Relaxed crystal structures

FeIr3Ga2 (P-3m1), relaxed in PBE:
{"group": "P-3m1", "cell": {"a": 4.299, "c": 5.268}, "sites": [["Fe", "1a", 0, 0, 0], ["Ga", "2d", "1/3", "2/3", 0.3233], ["Ir", "1b", 0, 0, 0.5], ["Ir", "2d", "1/3", "2/3", 0.8296]]}

Sc2FeIr3 (P-3m1), relaxed in PBE:
{"group": "P-3m1", "cell": {"a": 4.474, "c": 5.44}, "sites": [["Fe", "1a", 0, 0, 0], ["Sc", "2d", "1/3", "2/3", 0.3263], ["Ir", "1b", 0, 0, 0.5], ["Ir", "2d", "1/3", "2/3", 0.8378]]}

FeRu3Sn2 (P-3m1), relaxed in PBE:
{"group": "P-3m1", "cell": {"a": 4.447, "c": 5.495}, "sites": [["Fe", "1a", 0, 0, 0], ["Sn", "2d", "1/3", "2/3", 0.3175], ["Ru", "1b", 0, 0, 0.5], ["Ru", "2d", "1/3", "2/3", 0.8319]]}

FeAu3Zn2 (P-3m1), relaxed in PBE:
{"group": "P-3m1", "cell": {"a": 4.468, "c": 5.518}, "sites": [["Fe", "1a", 0, 0, 0], ["Zn", "2d", "1/3", "2/3", 0.319], ["Au", "1b", 0, 0, 0.5], ["Au", "2d", "1/3", "2/3", 0.8242]]}
